Relaxed structures: Be in Ag

A learned potential found and relaxed each structure, and DFT relaxed its atoms further wherever its forces called for that.

A periodic bicrystal of Ag with high-angle grain boundaries, with one Be atom (Ag88Be), relaxed in r2SCAN:
89
Lattice="8.2096 0 0 0 9.1786 0 -2.0866 -0.9943 21.018" pbc="T T T"
Ag 2.059 4.611 0
Ag 6.165 4.603 0.013
Ag 2.058 1.848 0.933
Ag 6.164 1.842 0.908
Ag 0.006 6.446 0.957
Ag 4.11 6.447 0.957
Ag 0.023 3.669 1.782
Ag 4.094 3.67 1.782
Ag 2.058 8.256 1.811
Ag 6.164 8.263 1.806
Ag 0.014 0.948 2.754
Ag 4.101 0.949 2.754
Ag 2.056 5.552 2.787
Ag 6.162 5.574 2.766
Ag 6.162 2.714 3.651
Ag 2.056 2.759 3.796
Ag 0.022 7.353 3.818
Ag 4.091 7.354 3.813
Ag 2.057 0.026 4.425
Ag 6.161 -0.023 4.418
Ag -0.012 4.575 4.409
Ag 4.123 4.577 4.407
Ag -0.08 1.851 5.735
Ag 4.183 1.853 5.732
Be 6.155 3.896 5.746
Ag 2.053 6.368 5.733
Ag 6.154 6.438 5.732
Ag 2.045 -0.007 7.03
Ag 6.148 -0.041 7.04
Ag -0.01 4.553 7.054
Ag 4.102 4.551 7.053
Ag 0.008 7.331 7.65
Ag 2.045 2.727 7.67
Ag 4.082 7.33 7.651
Ag 6.15 2.692 7.822
Ag 0.004 0.924 8.702
Ag 4.085 0.925 8.703
Ag 2.046 5.53 8.677
Ag 6.149 5.544 8.687
Ag 2.043 8.22 9.647
Ag 0.01 3.632 9.68
Ag 4.077 3.632 9.68
Ag 6.149 8.228 9.651
Ag -0.014 6.414 10.526
Ag 4.1 6.415 10.525
Ag 2.042 1.815 10.557
Ag 6.148 1.809 10.581
Ag -0.007 0.006 11.422
Ag 4.091 0.005 11.42
Ag 2.043 4.609 11.421
Ag 6.147 4.598 11.408
Ag -0.007 2.699 12.405
Ag 4.091 2.698 12.403
Ag 2.042 7.294 12.382
Ag 6.147 7.293 12.381
Ag 2.041 0.919 13.432
Ag 6.145 0.916 13.435
Ag -0.014 5.508 13.406
Ag 4.096 5.51 13.405
Ag 2.044 3.692 14.026
Ag 6.145 3.689 14.02
Ag -0.011 8.269 14.019
Ag 4.095 8.27 14.016
Ag -0.017 1.874 15.328
Ag 4.086 1.869 15.327
Ag 6.139 6.448 15.317
Ag 2.034 6.451 15.319
Ag 2.029 3.644 16.637
Ag 6.132 3.647 16.633
Ag -0.025 8.228 16.629
Ag 4.081 8.226 16.624
Ag 2.03 0.875 17.215
Ag 6.132 0.876 17.213
Ag -0.025 5.464 17.231
Ag 4.081 5.464 17.232
Ag -0.027 2.662 18.258
Ag 4.081 2.661 18.265
Ag 2.027 7.248 18.259
Ag 6.132 7.247 18.258
Ag -0.026 -0.04 19.225
Ag 4.079 -0.045 19.219
Ag 2.029 4.551 19.241
Ag 6.128 4.551 19.24
Ag 2.024 1.771 20.071
Ag 6.133 1.771 20.071
Ag -0.027 6.362 20.089
Ag 4.079 6.363 20.092
Ag -2.078 -0.985 21.014
Ag 2.024 -0.984 21.015

A periodic bicrystal of Ag with high-angle grain boundaries, with one Be atom (Ag87Be), relaxed in r2SCAN:
88
Lattice="8.2096 0 0 0 9.1786 0 -2.0866 -0.9943 21.018" pbc="T T T"
Ag 2.068 1.692 0.897
Ag 0.014 6.286 0.923
Ag 4.122 6.285 0.923
Ag 6.173 1.706 0.958
Ag 0.026 3.519 1.793
Ag 4.109 3.519 1.795
Ag 2.067 8.102 1.819
Ag 6.173 8.116 1.797
Ag 0.022 0.816 2.776
Ag 4.111 0.816 2.775
Ag 2.067 5.405 2.769
Ag 6.172 5.404 2.759
Ag 2.066 2.608 3.779
Ag 6.17 2.609 3.787
Ag 0.01 7.2 3.787
Ag 4.121 7.2 3.786
Ag 6.171 -0.145 4.437
Ag 0.013 4.438 4.423
Ag 4.121 4.439 4.428
Ag 2.066 -0.148 4.451
Ag 0.009 1.777 5.746
Ag 4.107 1.771 5.745
Ag 2.059 6.365 5.734
Ag 6.162 6.366 5.734
Ag 0 4.699 7.043
Ag 2.046 0.108 7.074
Ag 6.162 0.105 7.064
Ag 4.103 4.694 7.051
Ag 2.048 2.874 7.667
Ag 6.159 2.873 7.661
Ag -0.001 7.464 7.658
Ag 4.103 7.469 7.655
Ag -0.004 1.097 8.74
Ag 4.105 1.101 8.717
Ag 2.053 5.705 8.7
Ag 6.153 5.705 8.7
Ag -0.003 3.827 9.668
Ag 4.102 3.819 9.683
Ag 2.034 8.412 9.711
Ag 6.17 8.412 9.707
Ag 2.042 2.019 10.575
Ag 6.16 2.02 10.576
Ag -0.004 6.614 10.568
Ag 4.101 6.633 10.568
Ag 6.145 4.831 11.449
Ag 4.101 0.215 11.467
Ag 2.055 4.831 11.45
Ag -0.006 0.216 11.566
Ag 4.1 2.925 12.43
Ag -0.005 2.993 12.398
Ag 1.988 7.548 12.483
Ag 6.212 7.548 12.481
Ag 2.018 1.161 13.449
Ag 4.098 5.786 13.407
Ag 6.179 1.161 13.452
Ag -0.005 5.768 13.469
Ag 2.093 3.995 14.099
Ag 6.105 3.997 14.099
Ag 4.1 8.496 14.085
Ag -0.005 -0.617 14.443
Ag -0.009 2.321 15.183
Ag 4.092 1.886 15.318
Ag 2.011 6.68 15.37
Ag 6.177 6.683 15.368
Ag -1.639 0.479 16.67
Ag 1.613 0.482 16.684
Ag 2.13 3.391 16.679
Ag 6.053 3.389 16.677
Ag 4.09 8.302 16.723
Be -0.013 7.71 16.773
Ag -0.015 5.255 17.053
Ag 4.092 5.387 17.128
Ag -0.016 2.507 18.226
Ag 1.988 7.112 18.203
Ag 6.191 7.114 18.201
Ag 4.09 2.312 18.255
Ag -0.018 -0.219 19.053
Ag 2.053 4.396 19.208
Ag 6.123 4.396 19.206
Ag 4.087 -0.251 19.334
Ag 2.006 1.591 20.042
Ag 6.169 1.591 20.041
Ag -0.018 6.195 20.046
Ag 4.088 6.198 20.049
Ag 4.086 3.426 20.99
Ag -0.018 3.455 20.995
Ag -2.031 8.033 21.011
Ag 1.993 8.032 21.011

A periodic bicrystal of Ag with high-angle grain boundaries, with one Be atom (Ag88Be), relaxed in r2SCAN:
89
Lattice="8.2096 0 0 0 9.1786 0 -2.0866 -0.9943 21.018" pbc="T T T"
Ag 4.144 8.839 0.016
Ag 8.201 8.84 0.013
Ag 2.067 4.253 0.109
Ag 6.173 4.281 0.163
Ag 2.067 1.519 0.966
Ag 6.172 1.531 0.995
Ag -0.011 6.161 1.078
Ag 4.144 6.161 1.078
Ag 0.027 3.37 1.891
Ag 4.107 3.368 1.889
Ag 2.065 7.987 1.887
Ag 6.172 7.976 1.855
Ag 0.017 0.677 2.815
Ag 4.114 0.676 2.817
Ag 2.066 5.286 2.849
Ag 6.171 5.283 2.899
Ag 2.064 2.486 3.813
Ag 6.17 2.499 3.822
Ag 0.014 7.094 3.862
Ag 4.114 7.093 3.864
Ag 0.032 4.327 4.512
Ag 4.1 4.325 4.51
Ag 2.064 8.923 4.497
Ag 6.171 8.923 4.476
Ag 0.005 1.737 5.744
Ag 4.11 1.737 5.746
Ag 2.054 6.32 5.764
Ag 6.165 6.329 5.77
Ag 2.055 0.247 7.075
Ag 6.155 0.235 7.062
Ag -0.004 4.809 7.101
Ag 4.107 4.817 7.096
Ag 2.055 3.006 7.637
Ag 6.152 2.999 7.63
Ag 0.003 7.596 7.595
Ag 4.101 7.594 7.599
Ag -0.005 1.261 8.698
Ag 4.107 1.25 8.72
Ag 2.051 5.832 8.71
Ag 6.156 5.832 8.713
Ag -0.004 3.956 9.72
Ag 4.101 3.95 9.708
Ag 2.064 8.562 9.66
Ag 6.14 8.563 9.657
Ag -0.003 6.779 10.492
Ag 4.101 6.757 10.508
Ag 2.051 2.173 10.567
Ag 6.152 2.175 10.569
Ag -0.004 0.392 11.413
Ag 4.1 0.395 11.494
Ag 2.056 4.946 11.47
Ag 6.143 4.945 11.471
Ag 2.089 7.731 12.351
Ag 6.111 7.731 12.351
Ag -0.004 3.087 12.481
Ag 4.099 3.109 12.478
Ag -0.006 5.924 13.227
Ag 4.099 5.925 13.328
Ag 2.057 1.328 13.429
Ag 6.14 1.328 13.429
Ag -0.006 -0.505 14.011
Ag 4.098 -0.414 14.249
Ag 2.033 4.116 14.197
Ag 6.165 4.115 14.198
Ag 2.065 6.956 15.103
Ag 6.127 6.957 15.104
Ag -0.009 1.992 15.348
Ag 4.094 2.236 15.364
Ag -0.01 5.344 15.984
Ag 4.096 5.066 16.158
Ag -0.011 8.246 16.637
Ag 1.895 3.497 16.849
Ag 6.291 3.493 16.85
Ag 4.093 7.747 16.831
Ag 2.217 0.638 17.122
Ag 5.968 0.636 17.13
Ag 1.82 6.603 18.069
Ag 6.364 6.599 18.062
Be -0.017 4.641 18.243
Ag -0.012 2.139 18.346
Ag 4.09 2.46 18.323
Ag -0.018 -0.473 19.301
Ag 4.086 -0.339 19.272
Ag 2.077 4.18 19.473
Ag 6.097 4.182 19.472
Ag 4.087 6.084 19.996
Ag 2.051 1.409 20.14
Ag 6.124 1.411 20.138
Ag -0.019 6.022 20.239

A periodic bicrystal of Ag with high-angle grain boundaries, with one Be atom (Ag96Be), relaxed in r2SCAN:
97
Lattice="8.7076 0 0 0 8.7076 0 0 -0.8708 22.5395" pbc="T T T"
Ag 0.725 1.182 0.439
Ag 3.624 1.181 0.438
Ag 6.523 1.182 0.439
Ag 2.176 3.614 1.078
Ag 5.072 3.614 1.078
Ag 7.978 3.614 1.088
Ag 0.722 6.084 1.684
Ag 3.624 6.076 1.672
Ag 6.526 6.084 1.684
Ag 2.174 8.488 2.467
Ag 5.074 8.488 2.467
Ag 7.978 8.492 2.47
Ag 0.723 2.145 3.195
Ag 3.624 2.141 3.194
Ag 6.525 2.145 3.195
Ag 2.174 4.634 3.733
Ag 5.074 4.634 3.733
Ag 7.978 4.638 3.736
Ag 0.724 6.967 4.37
Ag 3.624 6.965 4.367
Ag 6.524 6.967 4.37
Ag 2.176 2.663 5.595
Ag 5.072 2.663 5.595
Ag 7.978 2.666 5.591
Ag 0.723 0.31 6.163
Ag 3.624 0.304 6.166
Ag 6.526 0.31 6.163
Ag 2.174 6.55 6.784
Ag 5.074 6.55 6.784
Ag 7.978 6.552 6.775
Ag 0.724 4.189 7.492
Ag 3.624 4.187 7.509
Ag 6.524 4.189 7.492
Ag 2.176 1.744 8.246
Ag 5.072 1.744 8.246
Ag 7.978 1.746 8.238
Ag 0.725 8.019 8.866
Ag 3.624 8.01 8.875
Ag 6.524 8.019 8.866
Ag 7.978 5.62 9.523
Ag 2.173 5.611 9.552
Ag 5.076 5.611 9.552
Ag 0.724 3.197 10.246
Ag 6.524 3.197 10.246
Ag 3.624 3.197 10.272
Ag 2.18 0.763 10.94
Ag 5.068 0.763 10.94
Ag 7.978 0.767 10.927
Ag 0.725 7.075 11.602
Ag 3.624 7.062 11.626
Ag 6.523 7.075 11.602
Ag 7.978 4.667 12.226
Ag 2.169 4.641 12.292
Ag 5.079 4.641 12.292
Ag 0.734 2.208 12.961
Ag 3.624 2.215 13.006
Ag 6.515 2.208 12.961
Ag 2.171 -0.181 13.701
Ag 5.077 -0.181 13.701
Ag 7.978 -0.176 13.683
Ag 0.73 6.115 14.305
Ag 3.624 6.084 14.326
Ag 6.518 6.115 14.305
Ag 7.978 3.704 14.862
Ag 2.181 3.637 15.033
Ag 5.067 3.637 15.033
Ag 0.715 1.301 15.788
Ag 3.624 1.255 15.786
Ag 6.533 1.301 15.788
Ag 2.158 7.503 16.423
Ag 5.09 7.503 16.423
Ag 7.978 7.499 16.412
Ag 0.718 5.094 16.963
Ag 3.624 5.147 16.982
Ag 6.53 5.094 16.963
Be 7.978 2.964 17.059
Ag 2.178 0.858 18.222
Ag 5.07 0.858 18.222
Ag 7.978 0.83 18.254
Ag 3.624 3.197 18.888
Ag 0.751 3.196 18.956
Ag 6.497 3.196 18.956
Ag 2.174 5.7 19.386
Ag 5.074 5.7 19.386
Ag 7.978 5.704 19.386
Ag 3.624 -0.657 20.142
Ag 0.725 -0.666 20.151
Ag 6.524 -0.666 20.151
Ag 2.179 1.738 20.95
Ag 5.069 1.738 20.95
Ag 7.978 1.738 20.967
Ag 3.624 4.218 21.524
Ag 0.725 4.227 21.562
Ag 6.523 4.227 21.562
Ag 2.177 6.639 22.178
Ag 5.071 6.639 22.178
Ag 7.978 6.641 22.182

A periodic bicrystal of Ag with high-angle grain boundaries, with one Be atom (Ag95Be), relaxed in r2SCAN:
96
Lattice="8.7076 0 0 0 8.7076 0 0 -0.8708 22.5395" pbc="T T T"
Ag 6.527 1.166 0.423
Ag 0.726 1.193 0.465
Ag 3.62 1.193 0.465
Ag 5.068 3.581 1.08
Ag 7.986 3.581 1.08
Ag 2.173 3.597 1.236
Ag 0.743 6.035 1.703
Ag 3.603 6.035 1.703
Ag 6.527 6.057 1.664
Ag 2.173 8.457 2.462
Ag 5.07 8.473 2.468
Ag 7.984 8.473 2.468
Ag 6.527 2.122 3.184
Ag 0.769 2.093 3.343
Ag 3.578 2.093 3.343
Ag 5.063 4.615 3.7
Ag 7.991 4.615 3.7
Ag 2.173 4.45 4.37
Ag 0.726 6.923 4.357
Ag 3.62 6.923 4.357
Ag 6.527 6.936 4.363
Ag 5.087 2.69 5.594
Ag 7.968 2.69 5.594
Be 2.173 2.454 5.675
Ag 0.755 0.391 6.043
Ag 3.592 0.391 6.043
Ag 6.527 0.319 6.131
Ag 2.173 6.627 6.773
Ag 5.069 6.601 6.781
Ag 7.985 6.601 6.781
Ag 0.772 4.198 7.339
Ag 3.574 4.198 7.339
Ag 6.527 4.224 7.489
Ag 2.173 1.794 8.117
Ag 5.08 1.766 8.227
Ag 7.975 1.766 8.227
Ag 0.725 8.063 8.838
Ag 3.622 8.063 8.838
Ag 6.527 8.041 8.865
Ag 2.173 5.628 9.492
Ag 5.058 5.624 9.508
Ag 7.997 5.624 9.508
Ag 0.729 3.22 10.202
Ag 3.618 3.22 10.202
Ag 6.527 3.221 10.248
Ag 2.173 0.81 10.898
Ag 5.074 0.796 10.932
Ag 7.98 0.796 10.932
Ag 0.725 7.087 11.583
Ag 3.622 7.087 11.583
Ag 6.527 7.076 11.589
Ag 2.173 4.656 12.255
Ag 5.07 4.654 12.266
Ag 7.984 4.654 12.266
Ag 0.724 2.244 12.989
Ag 3.623 2.244 12.989
Ag 6.527 2.242 13.003
Ag 2.173 -0.164 13.665
Ag 5.076 -0.167 13.673
Ag 7.979 -0.167 13.673
Ag 0.725 6.096 14.3
Ag 3.622 6.096 14.3
Ag 6.527 6.092 14.301
Ag 2.173 3.66 15.048
Ag 5.075 3.661 15.052
Ag 7.979 3.661 15.052
Ag 0.724 1.296 15.789
Ag 3.623 1.296 15.789
Ag 6.527 1.296 15.791
Ag 2.173 7.535 16.383
Ag 5.074 7.529 16.377
Ag 7.98 7.529 16.377
Ag 0.725 5.167 16.989
Ag 3.622 5.167 16.989
Ag 6.527 5.173 16.988
Ag 5.072 0.842 18.22
Ag 7.982 0.842 18.22
Ag 2.173 0.852 18.233
Ag 0.723 3.189 18.878
Ag 3.623 3.189 18.878
Ag 6.527 3.184 18.853
Ag 2.173 5.671 19.421
Ag 5.072 5.667 19.414
Ag 7.982 5.667 19.414
Ag 6.527 -0.679 20.139
Ag 0.724 -0.666 20.157
Ag 3.623 -0.666 20.157
Ag 5.076 1.733 20.925
Ag 7.978 1.733 20.925
Ag 2.173 1.747 20.968
Ag 6.527 4.194 21.528
Ag 0.731 4.19 21.563
Ag 3.616 4.19 21.563
Ag 2.173 6.63 22.198
Ag 5.069 6.623 22.188
Ag 7.985 6.623 22.188

A periodic bicrystal of Ag with high-angle grain boundaries, with one Be atom (Ag95Be), relaxed in r2SCAN:
96
Lattice="8.7076 0 0 0 8.7076 0 0 -0.8708 22.5395" pbc="T T T"
Ag 0.715 1.275 0.365
Ag 3.632 1.275 0.365
Ag 6.527 1.27 0.371
Ag 5.077 3.7 1.044
Ag 7.977 3.7 1.044
Ag 2.173 3.694 1.053
Ag 0.723 6.171 1.641
Ag 3.624 6.171 1.641
Ag 6.527 6.161 1.614
Ag 2.173 8.572 2.405
Ag 5.076 8.567 2.405
Ag 7.978 8.567 2.405
Ag 0.721 2.221 3.149
Ag 3.625 2.221 3.149
Ag 6.527 2.219 3.149
Ag 2.173 4.697 3.73
Ag 5.077 4.695 3.722
Ag 7.977 4.695 3.722
Ag 0.721 7.046 4.327
Ag 3.626 7.046 4.327
Ag 6.527 7.042 4.32
Ag 2.173 2.667 5.571
Ag 5.076 2.668 5.572
Ag 7.978 2.668 5.572
Ag 0.722 0.308 6.198
Ag 3.625 0.308 6.198
Ag 6.527 0.304 6.2
Ag 2.173 6.512 6.739
Ag 5.077 6.512 6.744
Ag 7.978 6.512 6.744
Ag 0.721 4.157 7.514
Ag 3.626 4.157 7.514
Ag 6.527 4.156 7.517
Ag 2.173 1.722 8.259
Ag 5.077 1.719 8.263
Ag 7.977 1.719 8.263
Ag 0.722 7.957 8.868
Ag 3.624 7.957 8.868
Ag 6.527 7.953 8.88
Ag 2.173 5.556 9.558
Ag 5.078 5.557 9.569
Ag 7.976 5.557 9.569
Ag 0.718 3.146 10.296
Ag 3.629 3.146 10.296
Ag 6.527 3.145 10.301
Ag 2.173 0.694 10.939
Ag 5.077 0.682 10.95
Ag 7.977 0.682 10.95
Ag 0.722 6.982 11.625
Ag 3.625 6.982 11.625
Ag 6.527 6.97 11.669
Ag 2.173 4.567 12.333
Ag 5.086 4.579 12.358
Ag 7.969 4.579 12.358
Ag 0.718 2.119 13.001
Ag 3.628 2.119 13.001
Ag 6.527 2.112 13
Ag 2.173 -0.292 13.69
Ag 5.082 -0.328 13.721
Ag 7.972 -0.328 13.721
Ag 0.72 6.03 14.364
Ag 3.627 6.03 14.364
Ag 6.527 5.987 14.564
Ag 2.173 3.522 15.062
Ag 5.067 3.519 15.056
Ag 7.987 3.519 15.056
Ag 0.714 1.123 15.736
Ag 3.633 1.123 15.736
Ag 6.527 1.116 15.707
Ag 2.173 7.473 16.542
Ag 5.111 7.438 16.704
Ag 7.943 7.438 16.704
Ag 0.719 5.08 16.938
Ag 3.627 5.08 16.938
Ag 6.527 4.616 17.202
Ag 2.173 1.041 18.149
Ag 5.135 1.163 18.144
Ag 7.919 1.163 18.144
Ag 0.69 3.318 18.947
Ag 3.657 3.318 18.947
Be 6.527 3.186 19.2
Ag 5.093 5.747 19.345
Ag 7.961 5.747 19.345
Ag 2.173 5.808 19.323
Ag 6.527 -0.563 19.985
Ag 0.699 -0.541 19.999
Ag 3.647 -0.541 19.999
Ag 2.173 1.821 20.903
Ag 5.102 1.852 20.886
Ag 7.953 1.852 20.886
Ag 6.527 4.299 21.449
Ag 0.733 4.328 21.541
Ag 3.613 4.328 21.541
Ag 5.08 6.75 22.09
Ag 7.974 6.75 22.09
Ag 2.173 6.767 22.086

A periodic bicrystal of Ag with high-angle grain boundaries, with one Be atom (Ag100Be), relaxed in r2SCAN:
101
Lattice="8.7076 -2.9025 0 2.9025 8.7076 0 2.322 1.161 21.1991" pbc="T T T"
Ag 2.82 -0.192 0.012
Ag 8.649 -0.21 0.006
Ag 2.84 8.504 0.011
Ag 7.167 -1.682 2.029
Ag 4.245 1.256 2.041
Ag 7.207 1.253 2.014
Ag 4.269 4.111 2.032
Ag 10.023 4.138 2.014
Ag 4.303 7.034 2.013
Ag 7.189 7.015 2.049
Ag 1.384 1.244 2.135
Ag 10.077 1.204 2.057
Ag 7.181 4.169 2.081
Ag 5.735 -0.154 3.99
Ag 5.776 2.645 4.049
Ag 11.475 5.462 4.011
Ag 2.803 5.599 3.979
Ag 2.925 -0.311 4.106
Ag 8.519 -0.25 4.138
Ag 8.665 2.672 4.11
Ag 5.611 5.511 4.134
Ag 2.84 2.772 4.267
Ag 8.58 5.683 4.255
Be 1.313 1.035 5.305
Ag 7.234 1.667 6.349
Ag 4.392 7.438 6.338
Ag 3.41 1.151 6.503
Ag 4.966 3.581 6.474
Ag 9.112 4.025 6.498
Ag 10.748 6.443 6.467
Ag 5.56 -0.667 6.614
Ag 9.687 0.105 6.592
Ag 2.666 5.2 6.626
Ag 6.82 5.776 6.555
Ag 1.241 0.828 8.472
Ag 7.026 3.716 8.529
Ag 7.621 -0.301 8.564
Ag 5.324 1.437 8.563
Ag 9.319 2.039 8.587
Ag 3.003 3.151 8.597
Ag 11.121 4.353 8.557
Ag 4.73 5.511 8.564
Ag 8.795 6.031 8.598
Ag 6.425 7.81 8.558
Ag 5.58 -0.631 10.605
Ag 9.643 -0.048 10.585
Ag 3.255 1.108 10.603
Ag 7.331 1.705 10.63
Ag 11.39 2.281 10.606
Ag 5.009 3.447 10.626
Ag 9.06 4.021 10.631
Ag 6.734 5.759 10.604
Ag 10.822 6.354 10.61
Ag 4.429 7.521 10.609
Ag 5.298 1.372 12.615
Ag 2.926 3.144 12.646
Ag 11.109 4.282 12.615
Ag 9.941 -2.06 12.663
Ag 7.632 -0.331 12.679
Ag 9.351 1.941 12.696
Ag 7.035 3.745 12.67
Ag 4.726 5.479 12.681
Ag 8.732 6.051 12.653
Ag 6.445 7.746 12.7
Ag 3.316 1.088 14.647
Ag 4.943 3.366 14.605
Ag 9.125 3.99 14.646
Ag 10.75 6.27 14.608
Ag 7.264 1.766 14.72
Ag 11.43 2.261 14.703
Ag 4.36 7.574 14.723
Ag 8.529 8.068 14.706
Ag 9.595 -0.143 14.888
Ag 6.691 5.66 14.892
Ag 5.165 1.077 16.915
Ag 10.973 3.978 16.913
Ag 2.157 0.942 17.085
Ag 10.997 0.949 17.1
Ag 7.961 3.844 17.081
Ag 8.093 6.755 17.101
Ag 8.116 0.955 17.156
Ag 5.151 3.959 17.198
Ag 5.214 6.76 17.157
Ag 10.956 6.862 17.202
Ag 3.709 2.397 19.119
Ag 6.597 2.406 19.147
Ag 9.521 2.449 19.112
Ag 3.663 5.347 19.145
Ag 9.512 5.3 19.112
Ag 12.406 5.305 19.147
Ag 6.62 8.258 19.115
Ag 9.467 8.258 19.145
Ag 9.533 -0.469 19.195
Ag 6.624 5.333 19.193
Ag 8.051 0.969 21.195
Ag 5.133 3.852 21.188
Ag 8.058 3.863 21.194
Ag 10.941 3.863 21.188
Ag 5.145 6.764 21.195
Ag 8.064 6.764 21.187
Ag 10.942 6.763 21.166

A periodic bicrystal of Ag with high-angle grain boundaries, with one Be atom (Ag100Be), relaxed in r2SCAN:
101
Lattice="8.7076 -2.9025 0 2.9025 8.7076 0 2.322 1.161 21.1991" pbc="T T T"
Ag 0.097 0.033 0.027
Ag 5.939 -0.022 0.016
Ag 8.799 -0.015 0.015
Ag 8.844 5.809 0.028
Ag 3.058 0.017 0.105
Ag 2.992 2.885 0.051
Ag 5.889 2.876 0.057
Ag 8.806 2.913 0.069
Ag 5.952 5.736 0.121
Ag 2.975 5.778 0.104
Ag 7.349 1.446 2.049
Ag 4.45 7.267 2.038
Ag 7.35 -1.484 2.113
Ag 10.268 1.417 2.125
Ag 1.565 1.468 2.122
Ag 4.433 1.467 2.15
Ag 4.429 4.299 2.123
Ag 10.234 4.382 2.13
Ag 7.408 7.229 2.118
Ag 7.396 4.354 2.151
Ag 3.027 -0.093 4.119
Ag 8.72 -0.013 4.095
Ag 5.91 0.058 4.101
Ag 8.836 2.808 4.132
Ag 5.969 2.918 4.139
Ag 5.821 5.796 4.071
Ag 11.774 5.82 4.129
Ag 3.006 5.866 4.087
Ag 2.943 2.897 4.38
Ag 8.758 5.8 4.382
Ag 7.224 1.466 6.324
Ag 4.318 7.271 6.318
Ag 5.361 -0.891 6.565
Ag 9.56 -0.311 6.62
Ag 3.147 0.959 6.602
Ag 4.809 3.275 6.573
Ag 8.955 3.867 6.608
Ag 2.454 4.92 6.56
Ag 6.652 5.488 6.602
Ag 10.626 6.182 6.571
Ag 7.453 -0.512 8.566
Ag 1.07 0.576 8.586
Ag 5.171 1.192 8.567
Ag 9.172 1.778 8.586
Ag 2.825 2.944 8.648
Ag 6.873 3.478 8.575
Ag 10.98 4.099 8.571
Ag 4.549 5.292 8.558
Ag 8.627 5.851 8.64
Ag 6.265 7.582 8.574
Ag 5.406 -0.829 10.64
Ag 9.477 -0.261 10.639
Ag 3.099 0.893 10.637
Ag 7.153 1.489 10.646
Ag 11.234 2.078 10.632
Ag 4.852 3.24 10.635
Ag 8.898 3.813 10.629
Ag 6.567 5.554 10.622
Ag 10.646 6.144 10.636
Ag 4.268 7.291 10.655
Ag 10.929 4.116 12.647
Ag 7.436 -0.543 12.678
Ag 5.105 1.205 12.674
Ag 9.184 1.782 12.651
Ag 2.809 2.934 12.667
Ag 6.86 3.55 12.699
Ag 4.577 5.268 12.711
Ag 8.557 5.849 12.683
Ag 12.677 6.423 12.705
Ag 6.276 7.578 12.738
Ag 9.483 -0.229 14.64
Ag 11.264 2.103 14.719
Ag 4.809 3.199 14.691
Ag 8.941 3.781 14.663
Ag 10.492 6.099 14.742
Ag 4.193 7.289 14.708
Ag 8.313 7.945 14.696
Ag 7.11 1.588 14.752
Ag 3.095 0.84 14.874
Ag 6.611 5.562 14.968
Ag 12.437 6.473 16.642
Ag 7.502 -0.418 16.658
Ag 9.212 1.725 16.705
Ag 2.782 3.032 16.711
Ag 5.131 1.19 16.989
Ag 11.037 3.981 16.961
Ag 5.32 4.201 17.19
Ag 8.115 4.185 17.223
Ag 8.114 6.93 17.241
Ag 5.352 7.088 17.208
Be 2.758 0.945 17.876
Ag 9.658 -0.289 18.938
Ag 6.809 2.522 19.104
Ag 9.749 5.538 19.149
Ag 3.938 2.612 19.232
Ag 9.686 2.66 19.234
Ag 3.803 5.516 19.157
Ag 12.598 5.487 19.242
Ag 6.772 -0.305 19.272
Ag 6.738 5.494 19.293
Ag 6.866 8.361 19.371

A periodic bicrystal of Ag with high-angle grain boundaries, with one Be atom (Ag99Be), relaxed in r2SCAN:
100
Lattice="8.7076 -2.9025 0 2.9025 8.7076 0 2.322 1.161 21.1991" pbc="T T T"
Ag 0.257 -0.039 0.012
Ag 3.179 -0.036 0.007
Ag 8.957 -0.03 0.001
Ag 3.146 5.764 0.009
Ag 7.477 -1.516 2.043
Ag 7.469 1.444 2.004
Ag 4.578 4.28 2.038
Ag 4.59 7.238 2.009
Ag 1.716 1.425 2.067
Ag 4.569 1.437 2.083
Ag 1.709 4.314 2.057
Ag 7.512 4.314 2.065
Ag 10.367 4.336 2.093
Ag 7.524 7.21 2.055
Ag 8.868 -0.028 4.002
Ag 5.971 5.768 4.002
Ag 3.174 -0.125 4.118
Ag 6.065 0.018 4.057
Ag 8.971 2.781 4.123
Ag 6.058 2.913 4.122
Ag 3.165 5.819 4.055
Ag 11.87 5.817 4.117
Ag 3.035 2.869 4.282
Ag 8.84 5.77 4.282
Ag 7.099 1.493 6.347
Ag 4.196 7.293 6.342
Ag 5.184 -0.848 6.482
Ag 4.697 3.31 6.523
Ag 2.279 4.96 6.483
Ag 10.505 6.211 6.519
Ag 9.379 -0.259 6.619
Ag 2.953 1.015 6.568
Ag 8.762 3.917 6.577
Ag 6.48 5.541 6.618
Ag 7.274 -0.481 8.547
Ag 4.999 1.233 8.536
Ag 10.809 4.138 8.544
Ag 4.375 5.327 8.545
Ag 9.611 -2.283 8.577
Ag 9.02 1.829 8.581
Ag 2.67 2.999 8.614
Ag 6.709 3.524 8.585
Ag 8.474 5.905 8.618
Ag 6.114 7.635 8.568
Ag 5.235 -0.774 10.64
Ag 9.308 -0.218 10.624
Ag 2.923 0.952 10.632
Ag 6.981 1.524 10.635
Ag 11.071 2.124 10.633
Ag 4.671 3.283 10.635
Ag 8.736 3.863 10.631
Ag 6.398 5.605 10.624
Ag 10.48 6.196 10.634
Ag 4.098 7.343 10.648
Ag 9.016 1.804 12.64
Ag 10.779 4.181 12.648
Ag 7.258 -0.497 12.714
Ag 4.913 1.262 12.681
Ag 2.62 2.971 12.697
Ag 6.676 3.578 12.686
Ag 4.406 5.31 12.728
Ag 8.395 5.915 12.677
Ag 12.501 6.503 12.742
Ag 6.078 7.659 12.735
Ag 8.774 3.804 14.605
Ag 9.288 -0.154 14.738
Ag 6.958 1.594 14.742
Ag 11.054 2.174 14.705
Ag 4.586 3.214 14.73
Ag 4.044 7.375 14.726
Ag 8.064 8.035 14.697
Ag 10.32 6.163 14.79
Ag 6.492 5.565 14.879
Ag 2.809 0.951 15.138
Ag 11.294 0.513 16.877
Ag 5.186 1.16 16.936
Ag 11.15 3.972 16.957
Ag 11.819 6.877 16.971
Ag 5.612 7.232 17.011
Ag 8.397 1.134 17.076
Ag 5.449 4.167 17.133
Ag 8.56 6.827 17.069
Ag 8.274 4.021 17.214
Be 2.658 1.036 17.661
Ag 6.972 -0.352 19.05
Ag 6.873 2.519 19.106
Ag 9.841 2.534 19.101
Ag 12.785 5.429 19.148
Ag 3.965 5.499 19.059
Ag 6.901 5.542 19.146
Ag 9.911 5.461 19.112
Ag 9.853 -0.349 19.166
Ag 4.026 2.582 19.154
Ag 7.01 8.397 19.165
Ag 8.359 4.023 21.149
Ag 8.367 1.119 21.173
Ag 5.462 4.035 21.162
Ag 11.28 4.018 21.186
Ag 8.408 6.917 21.185
Ag 11.283 6.917 21.183
